Relaxed point defects in SrNiP (P-6m2)

Each is one defect in a periodic cell, named by the atoms that it adds and removes. Nearby atoms may have rearranged, and its site needn't be the most stable one. Unless it was free, the lattice is the bulk crystal's, which may come from another functional.

One Ni vacancy (Ni15P16Sr16), relaxed in r2SCAN:
47
Lattice="7.8024 6.7571 0 0 -6.7571 9.0276 15.6049 -13.5142 18.0551" pbc="T T T"
Ni 1.941 -1.15 2.257
P 7.802 4.482 2.257
Sr 1.948 -3.376 4.531
Sr 3.928 -0.007 4.539
Sr 7.802 0.018 4.541
Ni 3.901 -4.504 6.771
P 3.901 -2.256 6.771
P 7.802 -2.244 6.761
Ni 5.856 -1.129 6.779
Ni 9.749 -1.129 6.779
P 9.748 1.137 6.804
Sr 5.854 -3.376 9.011
Sr 9.751 -3.376 9.011
Sr 11.731 -0.007 9.003
Ni 5.844 -7.863 11.284
Ni 9.761 -7.863 11.284
P 5.857 -5.636 11.284
P 9.748 -5.636 11.284
Ni 7.802 -4.514 11.284
Ni 11.659 -4.48 11.284
P 11.693 -2.216 11.284
P 15.605 -2.078 11.284
Sr 13.67 -3.387 13.472
Sr 17.539 -3.387 13.472
Sr 11.677 -6.764 13.566
Ni 7.802 -11.255 15.744
Ni 11.704 -11.261 15.798
P 11.704 -9.013 15.798
P 15.605 -9.001 15.808
Ni 13.658 -7.886 15.79
Ni 17.551 -7.886 15.79
P 13.66 -5.62 15.765
P 17.55 -5.62 15.765
Sr 19.479 -6.764 18.03
Sr 15.605 -6.739 18.028
Sr 15.605 -13.489 18.122
Sr 13.67 -10.144 18.124
Sr 17.539 -10.144 18.124
Ni 13.664 -14.664 20.312
P 13.464 -12.482 20.312
P 17.746 -12.482 20.312
Ni 19.551 -11.237 20.312
P 19.517 -8.973 20.312
Sr 15.605 -13.489 22.502
Sr 13.656 -16.891 22.586
Ni 15.605 -18.012 24.88
P 21.462 -12.377 24.859
